Relaxed surfaces of Ir4Si3As (Cmc21)

Miller indices refer to the conventional cell with roughly a = 6.9 Å, b = 12.3 Å, c = 5.5 Å. A slab's termination, or an adsorbate's site, needn't be the most stable one. Unless it was free, the lattice is the bulk crystal's, which may come from another functional.

A (110) slab (4 As, 16 Ir and 12 Si atoms), relaxed in r2SCAN:
32
Lattice="5.5188 0 0 0 7.0567 0 0 0 25.3775" pbc="T T F"
As 3.72 6.164 7.176
Si 4.529 2.641 7.576
Ir 2.72 1.173 8.214
Ir 0.047 4.699 8.207
Ir 5.456 0.622 8.422
Ir 2.827 4.136 8.392
Si 1.043 2.677 9.054
Si 1.755 6.201 9.063
Si 3.772 0.679 10.227
Si 4.469 4.256 10.207
Ir 2.787 2.691 10.973
Ir 5.461 6.272 11.09
Ir 0.029 2.196 11.172
Ir 2.722 5.795 11.258
Si 1.715 0.738 12.13
As 0.964 4.269 12.166
As 3.724 2.512 13.211
Si 4.475 6.043 13.248
Ir 5.481 0.987 14.12
Ir 2.789 4.585 14.205
Ir 2.702 0.509 14.287
Ir 0.027 4.09 14.404
Si 1.71 2.525 15.17
Si 1.013 6.102 15.15
Si 4.514 0.58 16.314
Si 3.803 4.104 16.323
Ir 0.068 2.645 16.985
Ir 2.696 6.159 16.955
Ir 2.807 2.082 17.17
Ir 5.48 5.608 17.163
Si 1.769 4.14 17.801
As 0.961 0.617 18.201

A (100) slab (6 As, 24 Ir and 18 Si atoms), relaxed in r2SCAN:
48
Lattice="5.5188 0 0 0 12.3018 0 0 0 24.614" pbc="T T F"
Ir 5.418 5.891 7.314
Ir 2.659 6.41 7.314
Si 1.735 4.273 7.451
Si 4.494 8.028 7.451
As 0.981 1.099 8.771
Si 3.788 5.04 8.831
Si 1.029 7.261 8.831
As 3.741 11.203 8.771
Ir 0.055 3.423 8.943
Ir 2.815 8.879 8.943
Ir 2.803 2.855 9.07
Ir 0.044 9.447 9.07
Ir 0.021 5.92 10.514
Ir 2.78 6.382 10.514
Si 4.543 1.931 10.566
Si 1.676 4.154 10.618
Si 4.435 8.148 10.618
Si 1.783 10.37 10.566
Ir 2.742 0.296 10.664
Ir 5.501 12.006 10.664
Si 0.997 1.117 12.307
Ir 2.743 2.783 12.307
Ir 5.511 3.338 12.307
As 3.725 5.069 12.307
As 0.965 7.233 12.307
Ir 2.751 8.964 12.307
Ir 5.502 9.519 12.307
Si 3.756 11.185 12.307
Ir 2.742 0.296 13.951
Si 4.543 1.931 14.048
Si 1.676 4.154 13.996
Si 4.435 8.148 13.996
Si 1.783 10.37 14.048
Ir 5.501 12.006 13.951
Ir 0.021 5.92 14.1
Ir 2.78 6.382 14.1
Ir 2.803 2.855 15.544
Ir 0.044 9.447 15.544
Ir 0.055 3.423 15.671
Ir 2.815 8.879 15.671
As 0.981 1.099 15.843
Si 3.788 5.04 15.783
Si 1.029 7.261 15.783
As 3.741 11.203 15.843
Si 1.735 4.273 17.163
Si 4.494 8.028 17.163
Ir 5.418 5.891 17.3
Ir 2.659 6.41 17.3
